Relaxed structures: amorphous Ge20As16Te64

A learned potential made each cell by melting and quenching, and DFT then relaxed it at 0 K.

A cell of the glass, with its volume free (16 As, 20 Ge and 64 Te atoms), relaxed in r2SCAN+rVV10:
100
Lattice="14.9017 0 0 0 14.9017 0 0 0 14.9017" pbc="T T T"
Te 7.466 14.813 0.052
As 1.481 8.332 0.322
Te 5.284 7.452 0.468
Te 3.177 0.113 1.049
Ge 2.898 6.414 1.008
Ge 5.33 13.507 1.027
Te 12.948 3.537 1.696
Te 13.653 11.108 1.659
Te 8.935 3.126 1.792
Te 11.457 0.099 1.986
Te 2.366 9.691 2.407
Ge 9.3 6.629 2.463
Te 14.265 6.849 2.54
Te 11.516 9.423 2.547
Te 8.996 13.607 2.542
As 5.091 8.952 2.587
Ge 0.31 4.37 2.895
Te 7.07 4.956 3.038
Ge 12.667 13.04 3.21
Te 6.025 12.46 3.299
Te 3.064 5.52 3.516
Te 8.189 8.912 3.629
As 14.885 0.824 4.067
Te 4.092 1.474 4.247
As 1.012 8.017 4.167
Te 5.252 7.12 4.481
Te 10.515 11.996 4.474
As 14.563 13.422 4.802
Te 9.703 2.481 4.999
As 2.782 13.084 5.048
Te 10.656 5.972 5.169
Te 14.232 9.837 5.172
Ge 12.881 1.871 5.274
Te 7.631 0.472 5.445
As 8.316 4.669 5.404
Ge 5.106 13.982 5.378
Te 14.107 4.282 5.487
Ge 1.814 1.341 5.62
Te 2.957 10.63 5.835
Ge 9.325 8.126 5.907
Te 10.776 13.963 6.49
Te 5.787 10.897 6.638
Te 4.794 3.269 6.673
Te 13.106 7.835 6.724
Te 1.604 3.708 6.775
Ge 13.318 13.669 6.978
Te 11.026 9.716 7.146
Te 2.193 14.318 7.342
Ge 6.8 1.824 7.527
Te 7.813 7.179 7.848
Te 8.539 11.435 7.842
Te 13.454 1.197 7.888
Te 1.247 7.788 8.022
Te 3.987 7.713 8.239
Te 14.042 11.659 8.54
As 8.647 3.129 8.602
As 4.4 10.237 8.841
Te 11.063 5.536 8.988
Te 5.73 0.046 9.257
As 9.407 0.856 9.271
Te 4.835 4.291 9.436
Ge 8.214 9.345 9.355
Te 13.618 4.913 9.72
Te 1.568 1.752 10.015
Ge 4.102 1.99 10.356
As 0.111 7.612 10.397
Te 11.523 1.359 10.77
As 7.512 3.65 10.77
Te 6.107 9.799 10.827
Te 10.324 9.267 10.989
Te 12.754 12.322 10.954
As 7.737 0.405 11.109
Ge 10.102 6.683 11.145
Te 7.495 6.209 11.238
Te 8.625 12.893 11.158
As 1.538 5.783 11.282
Te 1.479 9.881 11.36
Te 3.713 6.883 12.157
Te 0.907 14.75 12.167
Te 4.545 12.806 12.325
Te 13.696 3.49 12.586
Ge 14.358 11.025 12.612
Ge 9.28 3.643 12.698
Te 4.735 2.087 12.833
Te 10.323 1.327 13.291
Ge 3.272 14.883 13.323
As 0.267 5.606 13.421
Te 11.239 5.597 13.364
Te 13.105 8.836 13.484
Ge 3.174 9.162 13.478
Ge 8.385 12.619 13.743
Te 10.898 12.109 14.269
Te 0.675 12.497 14.388
Te 7.535 4.315 14.517
Te 9.15 7.595 14.548
Te 7.049 10.526 14.599
As 4.615 11.51 14.587
Te 14.216 1.778 14.828
Te 1.973 4.232 14.845
Ge 10.961 9.539 14.883

A cell of the glass, with its volume free (16 As, 20 Ge and 64 Te atoms), relaxed in r2SCAN+rVV10:
100
Lattice="14.9219 0 0 0 14.9219 0 0 0 14.9219" pbc="T T T"
Te 0.342 5.047 0.597
Ge 7.69 0.199 0.687
Te 2.007 14.723 0.685
Te 4.363 2.666 0.846
Te 8.279 12.495 0.799
Te 14.032 0.957 0.929
Te 4.117 6.602 0.86
As 11.44 5.201 1.041
Te 4.503 13.277 1.199
As 9.08 6.037 1.319
Ge 12.494 13.57 1.396
As 5.911 4.762 1.564
Ge 4.727 9.084 1.612
As 13.292 9.104 1.931
As 10.95 9.844 2.174
As 12.578 6.711 2.686
Te 2.501 9.92 2.858
Te 7.424 1.003 3.207
Te 6.769 9.242 3.23
Te 14.226 12.28 3.24
Te 8.361 4.434 3.304
Te 11.372 0.176 3.434
Te 11.148 4.028 3.523
As 10.503 7.785 3.534
Te 2.056 3.201 3.588
As 4.285 13.859 3.716
Te 0.759 14.607 3.747
Te 3.361 5.683 4.206
Te 6.835 13.384 4.201
Te 3.322 11.627 4.843
Ge 13.523 0.653 4.887
Te 10.159 12.946 5.079
Te 4.92 8.246 5.188
Te 13.842 3.238 5.267
Ge 14.244 8.05 5.282
As 2.818 1.736 5.664
Te 11.66 8.819 5.692
Ge 12.788 11.871 5.886
Te 9.757 2.057 6.249
Te 8.467 10.716 6.449
Te 5.045 2.864 6.49
Te 8.073 5.806 6.59
Te 2.518 6.587 6.685
Te 0.245 10.121 6.885
Ge 6.426 12.476 6.999
As 11.459 5.897 7.087
Te 13.684 14.227 7.074
Ge 11.819 3.367 7.191
As 6.552 7.861 7.277
Te 0.869 2.41 7.433
Ge 10.558 14.54 7.426
Te 14.058 6.201 7.523
Te 4 14.225 7.875
Te 4.677 6.431 8.613
Te 4.94 10.48 8.728
Te 8.075 13.818 8.718
Ge 3.893 3.572 8.823
Ge 14.332 8.578 8.817
Te 11.803 11.881 8.964
Te 7.906 2.556 9.097
Ge 8.508 5.192 9.079
Ge 9.092 11.335 9.05
Te 12.095 1.854 9.418
Te 2.502 1.092 9.473
Te 11.01 5.638 9.775
Te 12.011 9.232 9.848
Ge 3.714 12.498 9.827
Te 1.162 12.002 10.106
Te 8.31 8.508 10.239
As 1.408 5.672 10.263
Te 1.288 8.311 10.613
Te 5.738 3.046 10.83
Ge 9.92 2.205 10.894
Te 6.854 6.122 10.893
Ge 6.21 9.887 10.946
Te 14.233 4.704 11.536
As 7.177 11.951 11.811
Te 13.108 14.156 11.806
Te 4.919 13.306 12.037
Te 9.336 0.021 12.244
Te 3.01 5.016 12.272
Ge 0.62 13.297 12.316
Te 10.171 4.26 12.395
Te 4.597 8.622 12.594
Te 2.262 0.325 12.849
As 13.593 10.456 12.829
Te 13.224 1.587 13.259
As 0.949 3.652 13.304
Te 11.182 11.396 13.47
Te 11.536 7.245 13.646
Te 6 1.431 13.923
Ge 6.857 11.061 14.098
Te 7.851 8.665 14.325
Te 0.304 11.801 14.441
Te 7.637 4.636 14.493
Te 1.006 7.509 14.514
Ge 13.587 8.624 14.482
As 4.454 10.561 14.491
Te 10.047 1.026 14.736
Ge 10.313 9.301 14.775

A cell of the glass, with its volume free (16 As, 20 Ge and 64 Te atoms), relaxed in r2SCAN+rVV10:
100
Lattice="15.01 0 0 0 15.01 0 0 0 15.01" pbc="T T T"
As 5.076 6.499 0.124
Ge 11.282 6.545 0.437
Ge 12.436 9.761 0.696
Te 14.339 11.531 0.908
Ge 8.648 11.581 0.947
Te 12.099 14.894 0.889
As 5.966 4.322 0.983
Te 6.195 10.55 1.062
Te 12.234 4.167 1.316
Te 0.93 5.495 1.355
Te 8.759 5.958 1.46
Ge 9.68 3.026 1.638
Te 4.95 14.592 1.764
Te 2.193 9.206 2.027
Te 3.095 1.625 2.446
Ge 14.124 1.717 2.38
Te 9.875 0.334 2.464
Te 3.945 7.082 2.521
As 13.273 13.215 2.585
Te 12.176 8.138 2.796
Te 0.576 14.455 3.013
Te 4.789 3.663 3.282
As 3.07 11.291 3.31
Te 9.833 11.828 3.264
As 5.582 11.49 3.437
Te 7.745 7.889 3.462
Te 0.828 3.847 3.585
Ge 9.983 9.267 3.75
Te 7.978 3.138 4.066
Te 12.085 1.732 4.874
Te 6.161 9.666 5.333
Te 0.24 7.198 5.445
Ge 2.437 10.172 5.434
Ge 10.128 3.251 5.636
Te 11.173 5.666 5.673
Te 2.993 7.594 5.732
Te 14.844 9.984 5.732
Te 14.077 13.493 5.782
Te 6.473 14.37 6.045
Te 2.629 0.487 6.186
Ge 6.949 1.906 6.262
Te 10.531 9.433 6.332
Te 6.484 5.446 6.371
Te 14.185 2.938 6.564
Ge 8.419 11.435 6.567
As 9.191 7.107 6.675
Te 4.75 3.264 6.775
Ge 0.171 0.522 7.058
Te 3.463 11.478 7.433
Te 10.23 13.675 7.409
Te 12.559 12.276 7.801
Te 8.93 2.478 7.866
Te 5.706 7.368 8.31
Te 1.414 4.002 8.477
Ge 3.481 0.093 8.596
As 1.167 12.026 8.588
As 5.623 13.856 8.593
Te 7.79 10.651 9.073
Te 9.989 6.872 9.167
As 14.822 0.099 9.44
Te 12.015 3.623 9.54
As 4.092 2.195 9.792
As 4.115 9.39 9.803
Te 13.465 7.65 9.909
As 1.873 13.92 10.035
Te 9.982 14.777 9.995
Ge 7.571 6.777 10.099
Te 1.258 8.137 10.052
Ge 0.557 2.33 10.201
Te 10.314 10.658 10.161
Te 6.311 0.747 10.28
Ge 1.042 10.61 10.636
Te 7.346 4.254 10.977
Te 4.765 11.618 11.029
Ge 10.038 3.812 11.298
Te 4.095 5.612 11.356
As 13.543 2.835 11.513
As 10.287 12.766 11.721
Ge 4.664 8.121 11.786
Te 13.789 11.248 11.776
Te 2.449 1.744 11.923
As 12.534 8.947 11.941
Te 7.289 8.271 12.252
Te 14.499 5.109 12.457
Ge 2.654 11.129 12.464
Te 7.803 12.504 12.544
Te 10.412 5.98 12.745
Te 10.291 1.665 12.828
Ge 7.769 5.65 13.516
As 3.286 5.241 13.869
Te 3.362 8.985 13.852
Te 2.007 13.094 14.07
Te 4.538 14.221 14.066
Te 4.551 2.99 14.183
Te 13.766 8.012 14.213
Te 8.166 2.652 14.395
Te 10.164 10.059 14.379
Te 0.216 1.586 14.813
Ge 14.463 4.01 14.793
Te 8.488 13.932 14.845

A cell of the glass, with its volume free (16 As, 20 Ge and 64 Te atoms), relaxed in r2SCAN+rVV10:
100
Lattice="14.9726 0 0 0 14.9726 0 0 0 14.9726" pbc="T T T"
As 9.655 5.975 0.04
Te 1.913 10.701 0.016
As 8.89 8.356 0.428
As 13.636 5.449 0.508
As 4.144 3.188 0.664
As 13.532 12.104 0.749
Te 6.756 3.199 0.821
Te 4.919 12.199 1.096
Ge 11.5 13.464 1.208
Ge 12.798 2.186 1.338
Te 0.276 7.361 1.333
Te 10.378 3.102 1.68
Te 6.774 7.384 1.76
Te 11.065 6.096 2.279
Te 9.241 12.715 2.311
Te 14.531 3.802 2.396
Ge 4.893 9.417 2.368
Te 3.315 0.246 2.457
Te 10.326 8.858 2.538
Te 12.912 0.057 2.817
Te 3.472 4.267 3.013
As 1.041 12.959 3.01
Te 14.098 11.081 3.099
As 4.812 13.245 3.553
Te 6.416 4.704 3.936
Te 7.745 0.858 3.999
Te 3.594 7.799 4.169
Te 6.549 10.491 4.234
Te 2.9 11.512 4.17
Ge 2.987 1.995 4.36
Te 11.071 3.231 4.617
Te 9.873 12.378 4.95
Te 0.418 1.85 5.126
Te 9.124 5.208 5.063
Te 12.942 7.749 5.098
Ge 0.599 14.143 5.184
Ge 6.562 2.623 5.506
Ge 5.244 8.894 5.845
Te 1.051 5.25 5.934
Ge 8.78 14.522 6.022
Te 13.262 13.295 6.052
Te 4.269 2.146 6.644
Te 10.955 9.013 6.559
Ge 12.647 1.135 6.737
Ge 13.595 5.825 6.733
Te 6.719 7.19 7.228
Te 6.773 13.34 7.206
As 2.523 6.966 7.276
Te 2.139 13.772 7.26
Te 8.024 3.661 7.386
Te 11.928 3.923 7.374
Te 0.086 10.319 7.46
Te 10.232 0.667 7.91
Te 4.463 10.338 7.917
Ge 1.479 1.44 8.182
Ge 12.533 10.264 8.29
Ge 14.418 13.369 8.554
Ge 0.872 8.148 8.689
As 9.603 6.778 8.833
Te 8.719 10.456 8.812
As 3.473 5.413 8.958
Te 11.589 12.649 9.012
As 6.458 9.006 9.129
Te 13.9 1.035 9.181
Te 13.736 6.68 9.182
Te 6.133 2.359 9.299
Ge 6.455 14.745 9.379
Te 1.339 4.293 10.002
Te 4.027 13.994 10.111
Te 9.416 4.694 10.432
As 9.528 8.531 10.474
Te 2.618 1.884 10.711
Te 4.079 7.266 10.736
Te 12.251 9.257 10.747
As 1.97 8.812 10.83
Te 0.566 11.927 11.066
Te 8.167 14.067 11.21
As 4.569 11.774 11.399
As 11.823 4.673 11.644
Ge 5.474 4.253 11.936
Te 11.654 11.844 11.871
Te 0.429 7.327 12.344
Te 7.5 6.103 12.483
Ge 6.419 12.832 12.676
Te 14.382 13.95 12.662
Ge 2.514 12.178 12.812
Te 10.977 2.474 12.863
Te 6.778 2.211 13.182
Te 11.498 6.745 13.271
Te 14.723 3.951 13.365
Te 7.673 10.701 13.509
Te 2.035 14.661 13.544
Te 5.08 9.541 13.785
As 13.308 1.814 13.878
Te 10.52 14.333 13.983
Te 3.721 5.311 14.056
Ge 5.813 6.992 14.269
Ge 0.016 9.018 14.282
Te 12.488 10.067 14.441
Te 5.514 14.52 14.504

A cell of the glass, with its volume free (16 As, 20 Ge and 64 Te atoms), relaxed in r2SCAN+rVV10:
100
Lattice="14.9583 0 0 0 14.9583 0 0 0 14.9583" pbc="T T T"
Te 10.658 8.906 0.195
Te 11.248 1.268 0.374
Ge 8.015 9.246 0.413
Te 2.058 1.5 0.51
Te 2.299 6.403 0.559
Te 5.264 3.811 0.929
Ge 4.542 1.276 1.29
Ge 14.324 11.896 1.411
Te 8.019 0.066 1.49
As 12.844 6.188 1.565
Te 5.432 11.649 1.688
Te 14.292 9.322 1.878
Te 1.759 12.854 2.089
Te 2.66 8.644 2.161
Te 13.61 3.721 2.446
Ge 10.433 3.617 2.707
As 7.193 9.987 2.669
Te 7.686 4.373 2.805
As 10.857 7.156 2.763
Te 10.635 11.177 3.02
Te 12.656 13.178 2.978
Te 5.402 8.042 3.074
Ge 6.485 13.686 3.068
Ge 12.23 9.181 3.522
Te 4.284 0.12 3.589
Te 14.718 0.834 3.568
Te 10.672 1.275 4.119
Te 1.725 11.253 4.401
Te 0.042 6.654 4.532
Te 4.129 4.303 4.77
Ge 13.295 4.709 4.834
Te 10.746 5.357 4.865
As 4.461 11.527 5.011
Te 7.495 12.605 5.116
Ge 6.695 4.024 5.168
As 13.043 0.943 5.546
As 2.934 7.987 5.621
As 5.118 9.152 5.621
Te 6.847 1.484 5.891
As 1.051 3.183 6.082
Te 12.748 9.873 6.067
Ge 9.371 1.234 6.397
Te 7.485 6.204 6.401
Te 0.646 14.032 6.499
As 13.588 3.142 6.672
Ge 14.476 7.985 6.733
Ge 3.66 5.901 6.785
Ge 10.665 8.063 6.843
Te 8.582 9.723 6.822
Te 9.871 13.841 7.365
Te 1.665 9.293 7.472
Te 4.34 12.254 7.606
Ge 1.249 1.335 7.672
Te 1.647 4.831 8.075
Te 10.275 2.941 8.162
Te 3.739 0.993 8.32
Te 5.665 6.054 8.489
Te 13.549 6.37 8.566
As 1.033 12.742 8.783
Te 11.801 0.361 8.945
Te 5.027 9.905 8.871
Ge 7.674 3.237 8.97
Ge 7.645 10.023 9.213
Te 11.276 7.791 9.409
Te 14.735 1.978 9.744
Te 7.001 0.67 9.782
Te 12.701 10.721 9.921
Ge 2.63 14.275 10
Te 8.894 12.082 10.24
Te 13.773 13.385 10.153
Te 8.015 8.011 10.768
Te 2.293 6.787 11.186
Te 8.325 4.318 11.349
Te 12.234 4.552 11.259
Te 4.447 12.936 11.339
Te 1.738 10.941 11.414
Te 4.971 1.952 11.632
Te 1.384 0.673 11.873
Te 4.757 5.8 11.874
As 10.311 2.766 12.009
Ge 14.242 10.243 11.975
Te 8.339 0.185 12.164
As 9.746 10.65 12.336
Ge 5.775 8.343 12.445
Te 14.029 7.884 13.029
Te 10.643 6.894 13.165
As 13.75 4.187 13.353
As 6.777 1.846 13.549
Ge 1.681 7.894 13.462
Te 10.928 12.718 13.633
Te 13.497 1.572 13.681
Te 3.267 3.477 13.689
Te 7.596 11.257 13.746
Te 13.721 12.447 13.726
Te 3.151 14.028 13.655
Te 2.378 10.375 14.067
As 9.95 3.333 14.448
Ge 11.759 5.034 14.633
Te 6.819 7.096 14.583
As 5.889 14.789 14.739

A cell of the glass, with its volume free (16 As, 20 Ge and 64 Te atoms), relaxed in r2SCAN+rVV10:
100
Lattice="14.8822 0 0 0 14.8822 0 0 0 14.8822" pbc="T T T"
As 13.34 6.51 0.009
As 6.522 11.535 0.096
As 11.786 4.569 0.174
Te 8.626 13.326 0.432
Te 4.608 3.916 0.483
As 5.417 14.84 0.715
As 0.782 3.689 0.796
Te 14.782 10.466 0.924
Te 11.292 0.717 1.25
As 10.471 11.49 1.336
Te 9.979 5.942 1.465
Ge 13.696 12.76 1.659
Ge 8.605 3.736 1.785
As 3.856 1.494 1.891
Te 13.509 3.935 2.323
As 7.412 14.832 2.267
As 6.526 10.627 2.408
Ge 6.269 4.171 2.519
Ge 4.356 7.868 2.486
Te 3.13 12.099 2.453
Te 0.602 14.529 2.495
Te 8.955 9.68 2.597
Ge 13.372 1.237 2.755
Te 2.688 5.755 3.121
Te 11.756 12.341 3.414
Te 6.484 6.56 3.54
Te 12.25 8.214 3.542
Ge 1.769 9.92 3.547
Te 0.088 7.331 3.608
Ge 6.733 12.836 3.599
Te 9.979 2.624 3.723
Te 5.31 2.19 3.948
Te 4.374 13.309 4.626
Te 1.316 3.058 4.839
Te 3.952 9.04 4.929
Te 0.523 11.608 5.196
Te 12.6 0.866 5.274
Ge 14.854 5.326 5.429
Te 8.639 12.812 5.419
Ge 8.197 1.325 5.52
Ge 3.835 6.349 5.574
Te 8.765 8.346 5.847
Ge 11.336 8.68 5.894
Te 7.56 4.028 6.021
Te 12.392 4.724 6.344
Ge 14.843 1.508 6.45
As 14.455 9.877 6.96
Te 3.755 3.173 7.164
Te 12.028 10.882 7.155
Te 1.428 6.54 7.296
Te 1.344 14.399 7.356
Te 3.283 11.244 7.542
Te 10.128 1.252 7.597
Ge 7.294 12.772 7.685
Te 12.21 7.096 7.774
Te 5.967 0.115 7.998
Ge 9.671 4.165 7.956
Te 5.905 10.544 7.97
Ge 5.991 4.213 8.12
Te 8.751 7.138 8.424
Te 5.944 6.851 8.513
Te 14.608 2.728 8.828
Ge 2.063 4.397 8.798
Ge 8.15 0.989 9.272
Te 14.847 11.036 9.311
Te 9.338 12.558 9.354
As 1.528 0.875 9.639
Te 12.545 14.236 9.899
Te 7.867 3.533 10.008
As 2.494 11.048 10.064
Te 11.623 4.527 10.204
As 2.942 8.573 10.343
Te 3.361 5.113 10.903
Te 14.482 6.857 10.924
As 8.547 14.307 11.118
Te 6.879 10.418 11.177
Te 0.031 14.317 11.324
Te 10.913 0.812 11.688
Te 5.35 1.596 11.764
Ge 4.906 8.788 11.864
Te 6.057 6.37 12.013
Te 10.311 6.022 12.088
Te 13.196 2.977 12.228
As 1.231 8.52 12.204
Te 4.679 13.576 12.201
Te 2.608 2.329 12.686
Ge 12.543 7.29 12.664
Te 11.676 9.744 12.763
Te 14.069 11.015 13.168
Te 2.921 11.401 13.245
Te 8.132 9.953 13.647
As 0.19 5.189 13.748
Te 2.574 14.571 13.803
Te 14.873 1.639 14.189
Ge 6.161 1.939 14.246
Te 8.651 2.674 14.232
Te 1.985 7.052 14.327
Te 4.402 9.337 14.427
Te 12.514 13.716 14.396
Te 6.315 6.482 14.746
